Relaxed structures: P-3m1 PtS2(0001) on Fm-3m HfO2(111)

7 cells of PtS2(0001) on 7 of HfO2(111), with [5-1-40] along [2-31]; the film is strained by +0.2% and +0.2% in the plane and −0.3% along its normal. The learned potential PET-MAD placed the film on the substrate, for up to three pairs of terminations. DFT then relaxed up to 6 Å on each side of the interface, with the rest of the substrate held and the rest of the film rigid, and the same atoms of each slab alone.

The interface (49 Hf, 98 O, 35 Pt and 70 S atoms), relaxed in r2SCAN+rVV10:
252
Lattice="-1.7812 9.2553 0 -7.1247 -6.1702 0 0 0 57.6" pbc="T T F"
O -7.123 -4.114 6.554
O -5.342 -1.029 6.554
O -1.779 -1.029 6.554
O -7.123 2.056 6.554
O -3.56 2.056 6.554
O -5.342 5.142 6.554
O -1.779 5.141 6.554
Hf -5.346 -3.091 7.353
Hf -7.128 -0.006 7.353
Hf -3.565 -0.006 7.353
Hf -5.346 3.079 7.353
Hf -1.784 3.079 7.353
Hf -3.565 6.164 7.353
Hf -1.784 9.249 7.353
O -7.124 -2.058 8.085
O -3.561 -2.058 8.085
O -5.343 1.027 8.085
O -1.78 1.027 8.085
O -7.124 4.112 8.085
O -3.561 4.112 8.085
O -1.78 7.197 8.085
O -5.343 -3.087 9.487
O -7.125 -0.002 9.487
O -3.562 -0.002 9.487
O -5.343 3.083 9.487
O -1.781 3.083 9.487
O -3.562 6.168 9.487
O -1.781 9.254 9.487
Hf -7.131 -2.059 10.229
Hf -3.568 -2.059 10.229
Hf -5.35 1.026 10.229
Hf -1.787 1.026 10.229
Hf -7.131 4.111 10.229
Hf -3.568 4.111 10.229
Hf -1.787 7.197 10.229
O -7.125 -4.115 10.957
O -5.344 -1.03 10.957
O -1.781 -1.03 10.957
O -7.125 2.055 10.957
O -3.563 2.055 10.957
O -5.344 5.14 10.957
O -1.782 5.14 10.957
O -7.125 -2.057 12.424
O -3.562 -2.057 12.424
O -5.343 1.028 12.424
O -1.781 1.028 12.424
O -7.125 4.114 12.424
O -3.562 4.114 12.424
O -1.781 7.199 12.424
Hf -7.125 -4.114 13.151
Hf -5.343 -1.028 13.151
Hf -1.781 -1.028 13.151
Hf -7.125 2.057 13.151
Hf -3.562 2.057 13.151
Hf -5.343 5.142 13.151
Hf -1.781 5.142 13.151
O -5.343 -3.085 13.878
O -7.125 0 13.878
O -3.562 0 13.878
O 0 0 13.878
O -5.343 3.085 13.878
O -1.781 3.085 13.878
O -3.562 6.17 13.878
O -7.125 -4.114 15.333
O -5.343 -1.028 15.333
O -1.781 -1.028 15.333
O -7.125 2.057 15.333
O -3.562 2.057 15.333
O -5.343 5.142 15.333
O -1.781 5.142 15.333
Hf -5.343 -3.085 16.06
Hf -7.125 0 16.06
Hf -3.562 0 16.06
Hf 0 0 16.06
Hf -5.343 3.085 16.06
Hf -1.781 3.085 16.06
Hf -3.562 6.17 16.06
O -7.125 -2.057 16.787
O -3.562 -2.057 16.787
O -5.343 1.028 16.787
O -1.781 1.028 16.787
O -7.125 4.114 16.787
O -3.562 4.114 16.787
O -1.781 7.199 16.787
O -5.343 -3.085 18.241
O -7.125 0 18.241
O -3.562 0 18.241
O 0 0 18.241
O -5.343 3.085 18.241
O -1.781 3.085 18.241
O -3.562 6.17 18.241
Hf -7.125 -2.057 18.968
Hf -3.562 -2.057 18.968
Hf -5.343 1.028 18.968
Hf -1.781 1.028 18.968
Hf -7.125 4.114 18.968
Hf -3.562 4.114 18.968
Hf -1.781 7.199 18.968
O -7.125 -4.114 19.696
O -5.343 -1.028 19.696
O -1.781 -1.028 19.696
O -7.125 2.057 19.696
O -3.562 2.057 19.696
O -5.343 5.142 19.696
O -1.781 5.142 19.696
O -7.127 -2.059 21.166
O -3.563 -2.057 21.161
O -5.347 1.031 21.167
O -1.782 1.033 21.165
O -7.126 4.11 21.167
O -3.559 4.112 21.165
O -1.777 7.201 21.166
Hf -7.127 -4.109 21.9
Hf -5.344 -1.029 21.889
Hf -1.782 -1.028 21.888
Hf -7.125 2.057 21.891
Hf -3.557 2.058 21.898
Hf -5.343 5.143 21.888
Hf -1.783 5.138 21.899
O -5.34 -3.089 22.627
O -7.123 -0.006 22.634
O -3.567 -0.002 22.626
O -0.008 0.002 22.633
O -5.339 3.091 22.632
O -1.781 3.086 22.648
O -3.561 6.177 22.625
O -7.114 -4.108 24.04
O -5.34 -1.042 24.03
O -1.795 -1.025 24.029
O -3.563 2.044 24.038
O -7.126 2.059 24.026
O -5.331 5.153 24.029
O -1.792 5.151 24.039
Hf -5.336 -3.084 24.762
Hf -7.125 -0.002 24.756
Hf -3.565 -0.006 24.758
Hf -0.004 0.003 24.756
Hf -5.34 3.089 24.752
Hf -1.782 3.086 24.798
Hf -3.566 6.177 24.758
O -7.136 -2.049 25.547
O -5.359 1.004 25.523
O -1.773 1.033 25.548
O -7.094 4.117 25.526
O -3.561 4.101 25.547
O -1.796 7.226 25.529
O -3.562 -2.057 25.565
S -5.597 -1.83 28.355
S -2.288 -0.504 28.351
S -8.366 0.356 28.383
S -5.087 1.73 28.389
S -1.78 3.022 28.363
S -7.916 3.883 28.386
S -4.583 5.223 28.355
Pt -4.836 -3.739 29.588
Pt -7.624 -1.54 29.606
Pt -4.322 -0.211 29.586
Pt -1.025 1.106 29.604
Pt -7.123 1.99 29.62
Pt -3.814 3.323 29.606
Pt -3.305 6.837 29.583
S -6.866 -3.457 30.817
S -3.559 -2.123 30.786
S -6.348 0.072 30.817
S -3.064 1.406 30.815
S -5.85 3.619 30.817
S -2.534 4.94 30.815
S -2.047 8.45 30.814
S -5.599 -1.833 33.453
S -2.291 -0.51 33.453
S -5.09 1.693 33.453
S -1.782 3.015 33.453
S -7.889 3.897 33.453
S -4.581 5.219 33.453
S -1.273 6.541 33.453
Pt -4.836 -3.74 34.675
Pt -7.635 -1.536 34.675
Pt -4.327 -0.214 34.675
Pt -1.019 1.108 34.675
Pt -7.126 1.989 34.675
Pt -3.818 3.312 34.675
Pt -3.309 6.837 34.675
S -6.872 -3.447 35.896
S -3.564 -2.125 35.896
S -6.363 0.079 35.896
S -3.055 1.401 35.896
S -5.854 3.605 35.896
S -2.546 4.927 35.896
S -2.037 8.453 35.896
S -5.599 -1.833 38.53
S -2.291 -0.51 38.53
S -5.09 1.693 38.53
S -1.782 3.015 38.53
S -7.889 3.897 38.53
S -4.581 5.219 38.53
S -1.273 6.541 38.53
Pt -4.836 -3.74 39.752
Pt -7.635 -1.536 39.752
Pt -4.327 -0.214 39.752
Pt -1.019 1.108 39.752
Pt -7.126 1.989 39.752
Pt -3.818 3.312 39.752
Pt -3.309 6.837 39.752
S -6.872 -3.447 40.972
S -3.564 -2.125 40.972
S -6.363 0.079 40.972
S -3.055 1.401 40.972
S -5.854 3.605 40.972
S -2.546 4.927 40.972
S -2.037 8.453 40.972
S -5.599 -1.833 43.606
S -2.291 -0.51 43.606
S -5.09 1.693 43.606
S -1.782 3.015 43.606
S -7.889 3.897 43.606
S -4.581 5.219 43.606
S -1.273 6.541 43.606
Pt -4.836 -3.74 44.828
Pt -7.635 -1.536 44.828
Pt -4.327 -0.214 44.828
Pt -1.019 1.108 44.828
Pt -7.126 1.989 44.828
Pt -3.818 3.312 44.828
Pt -3.309 6.837 44.828
S -6.872 -3.447 46.049
S -3.564 -2.125 46.049
S -6.363 0.079 46.049
S -3.055 1.401 46.049
S -5.854 3.605 46.049
S -2.546 4.927 46.049
S -2.037 8.453 46.049
S -5.603 -1.84 48.677
S -2.295 -0.518 48.677
S -5.094 1.685 48.677
S -1.786 3.008 48.677
S -7.893 3.889 48.677
S -4.585 5.211 48.677
S -1.277 6.534 48.677
Pt -4.84 -3.751 49.887
Pt -7.639 -1.548 49.887
Pt -4.331 -0.226 49.887
Pt -1.023 1.097 49.887
Pt -7.13 1.978 49.887
Pt -3.822 3.3 49.887
Pt -3.313 6.826 49.887
S -6.875 -3.457 51.12
S -3.567 -2.135 51.12
S -6.366 0.069 51.12
S -3.059 1.391 51.12
S -5.858 3.595 51.12
S -2.55 4.917 51.12
S -2.041 8.443 51.12

The strained slab of P-3m1 PtS2(0001) alone (35 Pt and 70 S atoms), relaxed in r2SCAN+rVV10:
105
Lattice="-1.7812 9.2553 0 -7.1247 -6.1702 0 0 0 35.84" pbc="T T F"
S -5.595 -1.83 6.552
S -2.287 -0.508 6.552
S -5.086 1.696 6.552
S -1.778 3.018 6.552
S -7.885 3.899 6.552
S -4.577 5.221 6.552
S -1.269 6.543 6.552
Pt -4.831 -3.741 7.784
Pt -7.63 -1.538 7.783
Pt -4.322 -0.215 7.783
Pt -1.014 1.107 7.784
Pt -7.121 1.988 7.783
Pt -3.813 3.31 7.784
Pt -3.304 6.837 7.783
S -6.867 -3.447 8.995
S -3.559 -2.124 8.994
S -6.358 0.078 8.995
S -3.05 1.401 8.995
S -5.849 3.604 8.995
S -2.541 4.927 8.995
S -2.032 8.453 8.994
S -5.599 -1.825 11.621
S -2.291 -0.503 11.621
S -5.09 1.7 11.621
S -1.782 3.022 11.621
S -7.889 3.904 11.621
S -4.581 5.226 11.621
S -1.273 6.548 11.621
Pt -4.836 -3.733 12.843
Pt -7.635 -1.529 12.843
Pt -4.327 -0.207 12.843
Pt -1.019 1.115 12.843
Pt -7.126 1.996 12.843
Pt -3.818 3.319 12.843
Pt -3.309 6.845 12.843
S -6.872 -3.439 14.064
S -3.564 -2.117 14.064
S -6.363 0.086 14.064
S -3.055 1.409 14.064
S -5.854 3.612 14.064
S -2.546 4.934 14.064
S -2.037 8.46 14.064
S -5.599 -1.825 16.698
S -2.291 -0.503 16.698
S -5.09 1.7 16.698
S -1.782 3.022 16.698
S -7.889 3.904 16.698
S -4.581 5.226 16.698
S -1.273 6.548 16.698
Pt -4.836 -3.733 17.92
Pt -7.635 -1.529 17.92
Pt -4.327 -0.207 17.92
Pt -1.019 1.115 17.92
Pt -7.126 1.996 17.92
Pt -3.818 3.319 17.92
Pt -3.309 6.845 17.92
S -6.872 -3.439 19.14
S -3.564 -2.117 19.14
S -6.363 0.086 19.14
S -3.055 1.409 19.14
S -5.854 3.612 19.14
S -2.546 4.934 19.14
S -2.037 8.46 19.14
S -5.599 -1.825 21.775
S -2.291 -0.503 21.775
S -5.09 1.7 21.775
S -1.782 3.022 21.775
S -7.889 3.904 21.775
S -4.581 5.226 21.775
S -1.273 6.548 21.775
Pt -4.836 -3.733 22.997
Pt -7.635 -1.529 22.997
Pt -4.327 -0.207 22.997
Pt -1.019 1.115 22.997
Pt -7.126 1.996 22.997
Pt -3.818 3.319 22.997
Pt -3.309 6.845 22.997
S -6.872 -3.439 24.217
S -3.564 -2.117 24.217
S -6.363 0.086 24.217
S -3.055 1.409 24.217
S -5.854 3.612 24.217
S -2.546 4.934 24.217
S -2.037 8.46 24.217
S -5.603 -1.833 26.845
S -2.295 -0.511 26.845
S -5.094 1.693 26.845
S -1.786 3.015 26.845
S -7.893 3.896 26.845
S -4.585 5.218 26.845
S -1.277 6.541 26.845
Pt -4.84 -3.744 28.055
Pt -7.639 -1.541 28.055
Pt -4.331 -0.218 28.055
Pt -1.023 1.104 28.055
Pt -7.13 1.985 28.055
Pt -3.822 3.307 28.055
Pt -3.313 6.833 28.055
S -6.875 -3.449 29.288
S -3.568 -2.127 29.288
S -6.367 0.076 29.288
S -3.059 1.399 29.288
S -5.858 3.602 29.288
S -2.55 4.924 29.288
S -2.041 8.45 29.288
